Relaxed structures: I-42d SiO2(001) on P63mc CdBr2(0001) [4H polytype]

3 cells of SiO2(001) on 5 of CdBr2(0001), with [1-10] along [1-100]; the film is strained by +0.0% and −3.8% in the plane and +1.1% along its normal. The learned potential PET-MAD placed the film on the substrate, for up to three pairs of terminations. DFT then relaxed up to 6 Å on each side of the interface, with the rest of the substrate held and the rest of the film rigid, and the same atoms of each slab alone.

The interface (40 Br, 20 Cd, 60 O and 30 Si atoms), relaxed in r2SCAN+rVV10:
150
Lattice="0 6.9108 0 -9.9749 -3.4554 0 0 0 56" pbc="T T F"
Br -5.985 -1.156 7.254
Br -7.98 2.3 7.254
Br -3.99 2.3 7.254
Br 0 2.299 7.254
Br -1.995 5.755 7.254
Cd -7.979 -2.307 8.815
Cd -9.974 1.148 8.815
Cd -5.984 1.148 8.815
Cd -1.994 1.148 8.815
Cd -3.989 4.603 8.815
Br -7.98 -0.004 10.376
Br -3.99 -0.004 10.376
Br -5.985 3.451 10.376
Br -1.995 3.451 10.376
Br 0 6.907 10.376
Br -7.98 -2.304 13.518
Br -5.985 1.152 13.518
Br -1.995 1.152 13.518
Br -3.99 4.607 13.518
Br 0 4.607 13.518
Cd -5.985 -1.152 15.089
Cd -7.98 2.304 15.089
Cd -3.99 2.304 15.089
Cd 0 2.304 15.089
Cd -1.995 5.759 15.089
Br -7.98 0 16.66
Br -3.99 0 16.66
Br 0 0 16.66
Br -5.985 3.455 16.66
Br -1.995 3.455 16.66
Br -5.985 -1.152 19.825
Br -7.98 2.304 19.825
Br -3.99 2.304 19.825
Br 0 2.304 19.825
Br -1.995 5.759 19.825
Cd -7.98 -2.304 21.395
Cd -5.985 1.152 21.395
Cd -1.995 1.152 21.395
Cd -3.99 4.607 21.395
Cd 0 4.607 21.395
Br -7.98 0 22.966
Br -3.99 0 22.966
Br 0 0 22.966
Br -5.985 3.455 22.966
Br -1.995 3.455 22.966
Br -1.951 1.435 26.009
Br -9.59 1.079 26.121
Br -4.088 4.657 26.076
Br -5.998 0.795 26.292
Cd -1.788 5.776 26.565
Br -8.286 -2.312 26.7
Cd -4.037 2.236 27.345
Cd -6.152 -1.257 28.046
Cd -8.331 2.45 28.349
Cd -9.857 -1.675 28.98
Br -5.666 3.176 29.147
Br -1.13 6.262 29.077
Br -8.048 0.209 29.618
Br -2.088 3.022 29.607
Br -4.328 -0.368 29.952
O -8.523 3.92 30.113
O -6.582 -1.858 31.457
Si -7.937 4.148 31.583
Si -5.592 -0.672 31.83
O -4.054 2.437 31.988
O -6.129 0.79 32.116
Si -2.628 2.971 32.053
O -7.731 2.737 32.348
O -2.336 4.541 32.432
O -8.872 -1.825 32.506
O -1.412 2.11 32.655
O -4.667 -1.199 32.998
Si -6.709 1.836 33.219
Si -0.082 1.894 33.541
Si -3.264 5.21 33.587
O -5.895 2.926 34.097
O -2.634 -0.369 34.206
O -7.312 0.767 34.279
O -9.715 -0.265 34.446
O -0.265 0.629 34.536
O -3.557 4.057 34.686
Si -1.584 0.117 35.315
Si -8.397 0.165 35.291
Si -4.955 3.478 35.278
O -5.568 4.701 36.145
O -7.891 -1.105 36.16
O -2.16 1.336 36.201
O -4.651 2.226 36.248
O -1.287 5.733 36.225
O -8.764 1.38 36.277
Si -6.715 -1.659 37.143
Si -3.39 1.796 37.143
Si -0.065 5.251 37.143
O -6.281 -0.403 38.056
O -3.823 0.539 38.056
O -9.606 3.053 38.056
O -2.956 3.053 38.056
O -7.148 3.995 38.056
O -0.498 3.995 38.056
Si -5.052 0.068 38.988
Si -8.377 3.524 38.988
Si -1.727 3.523 38.988
O -8.81 -2.129 39.9
O -4.62 -1.189 39.901
O -5.485 1.326 39.9
O -7.945 2.267 39.901
O -1.295 2.267 39.901
O -2.16 4.782 39.9
Si -6.715 1.796 40.832
Si -0.065 1.796 40.832
Si -3.39 5.251 40.832
O -9.606 -0.403 41.745
O -2.956 -0.403 41.745
O -7.148 0.539 41.745
O -0.498 0.539 41.745
O -6.281 3.053 41.745
O -3.823 3.995 41.745
Si -8.377 0.068 42.677
Si -1.727 0.068 42.677
Si -5.052 3.524 42.677
O -7.894 -1.172 43.588
O -4.569 2.284 43.588
O -1.244 5.739 43.588
O -8.812 1.263 43.654
O -2.163 1.263 43.654
O -5.487 4.718 43.654
Si -6.619 -1.465 44.528
Si -9.944 1.991 44.528
Si -3.293 1.991 44.528
O -5.983 -0.105 45.098
O -9.308 3.351 45.098
O -2.658 3.351 45.098
O -7.096 -2.359 45.788
O -3.771 1.097 45.788
O -0.446 4.552 45.788
Si -8.503 -2.914 46.339
Si -5.178 0.541 46.339
Si -1.853 3.996 46.339
O -9.433 -1.737 46.941
O -6.108 1.719 46.941
O -2.783 5.174 46.941
O -4.945 -0.524 47.526
O -8.27 2.931 47.526
O -1.62 2.931 47.526
Si -7.418 1.631 47.879
Si -0.768 1.631 47.879
Si -4.093 5.086 47.879
O -7.857 0.471 48.742
O -1.207 0.471 48.742
O -4.532 3.927 48.742

The strained slab of I-42d SiO2(001) alone (60 O and 30 Si atoms), relaxed in r2SCAN+rVV10:
90
Lattice="0 6.9108 0 -9.9749 -3.4554 0 0 0 32" pbc="T T F"
O -9.245 -2.733 6.952
O -6.7 -1.85 7.651
Si -8.159 -2.717 8.012
O -3.736 2.327 8.103
Si -5.886 -0.808 8.46
O -6.07 0.744 8.551
Si -2.426 2.907 8.591
O -7.687 2.744 8.671
O -2.227 4.485 8.936
O -1.143 2.105 9.047
O -4.636 -1.349 9.223
O -8.466 -1.808 9.402
Si -6.756 1.852 9.585
Si -3.254 5.177 9.979
Si -9.895 -1.587 10.079
O -5.845 2.869 10.463
O -2.72 -0.379 10.641
O -7.374 0.784 10.65
O -9.781 -0.269 11.023
O -0.286 0.575 10.988
O -3.589 4.035 11.075
Si -1.622 0.09 11.733
Si -8.408 0.2 11.737
Si -4.978 3.453 11.685
O -5.6 4.686 12.532
O -7.875 -1.067 12.593
O -2.185 1.326 12.607
O -8.735 1.427 12.722
O -4.666 2.227 12.681
O -1.312 5.713 12.654
Si -6.716 -1.653 13.565
Si -3.391 1.802 13.565
Si -0.066 5.258 13.565
O -6.283 -0.396 14.477
O -3.825 0.546 14.478
O -9.608 3.059 14.477
O -2.958 3.059 14.477
O -7.15 4.001 14.478
O -0.5 4.001 14.478
Si -5.054 0.074 15.409
Si -8.379 3.53 15.409
Si -1.729 3.53 15.409
O -8.812 -2.123 16.321
O -4.622 -1.183 16.323
O -5.487 1.332 16.321
O -7.947 2.273 16.323
O -1.297 2.273 16.323
O -2.162 4.788 16.321
Si -6.716 1.802 17.253
Si -0.066 1.802 17.253
Si -3.391 5.258 17.253
O -9.608 -0.396 18.166
O -2.958 -0.397 18.166
O -7.15 0.546 18.167
O -0.5 0.546 18.167
O -6.283 3.059 18.166
O -3.825 4.001 18.167
Si -8.379 0.074 19.098
Si -1.729 0.074 19.098
Si -5.054 3.53 19.098
O -7.896 -1.165 20.009
O -4.571 2.29 20.009
O -1.246 5.745 20.009
O -8.814 1.269 20.076
O -2.164 1.269 20.076
O -5.489 4.724 20.076
Si -6.62 -1.459 20.95
Si -9.945 1.997 20.95
Si -3.295 1.997 20.95
O -5.985 -0.098 21.52
O -9.31 3.357 21.52
O -2.66 3.357 21.52
O -7.097 -2.352 22.209
O -3.772 1.103 22.209
O -0.447 4.559 22.209
Si -8.504 -2.908 22.761
Si -5.179 0.547 22.761
Si -1.854 4.003 22.761
O -9.435 -1.73 23.363
O -6.11 1.725 23.363
O -2.785 5.18 23.363
O -4.946 -0.518 23.948
O -8.271 2.938 23.948
O -1.621 2.938 23.948
Si -7.42 1.637 24.3
Si -0.77 1.637 24.3
Si -4.095 5.092 24.3
O -7.859 0.478 25.163
O -1.209 0.478 25.163
O -4.534 3.933 25.163
